Crystal record: CaHgPbSe3 (P-6)

This crystal was built from CaHgGeSe3 (P-6; itself a randomly generated crystal) by replacing Ge by Pb.

VASP relaxed the cell in PBE, with PBE PAW potentials (Ca_sv, Se, Hg, Pb_d), a 500 eV cutoff, Gaussian smearing of 0.02 eV. That geometry also served for the hybrid HSE06 (VASP) and TASK (GPAW).

Computing times, on virtual CPUs of a shared server
Method | k-points | One run
PBE (VASP) | 4×4×6 | not given
TASK (GPAW) | 4×4×6 | 5.7 min on 2 CPUs
HSE06 (VASP) | 2×2×3 | not given
One run is the wall time to compute the 6-atom cell from scratch, at fixed geometry with those k-points, plus any analysis of its bands, orbitals and charges, which differs between methods.

A machine-learned potential finds that this structure, once disturbed, distorts and gains at least 177 meV per atom. Spin-orbit coupling is left out of the properties listed below, though the crystal holds Hg and Pb. In TASK, the valence edge lies off the points of symmetry and was only roughly located, which at times puts the hole mass 10% or more off.

The crystal is hexagonal (P-6). Its primitive cell in extended XYZ format, in Å:
6
Lattice="7.4939 0 0 -3.7469 6.4899 0 0 0 4.5212" pbc="T T T"
Ca 0 0 2.261
Pb 3.747 2.163 0
Se 1.926 0.234 0
Se 6.329 1.551 0
Se 2.986 4.705 0
Hg 0 4.327 2.261

Ca has 6 Se at 2.98 Å; Hg has 6 Se at 3.76 Å; Pb has 3 Se at 2.65 Å.

Property | Method and value
Band gap (eV) | PBE gives 0.28, HSE06 gives 0.72, TASK gives 0.81
Formation energy (eV/atom) | PBE gives −0.501
Volume per atom (Å³) | PBE gives 36.65
Harmonic-mean electron mass (m_e) | TASK gives 0.644
Harmonic-mean hole mass (m_e) | TASK gives 0.52
Highest TO phonon at Γ (cm⁻¹) | PBE gives 208

PBEsol in the program GPAW has no result, as it relaxes the crystal to another structure. The machine-learned potential MACE-MPA-0 has no result, as it relaxes the crystal to another structure.

At 0 K, PBE finds a vibration that is very soft or unstable.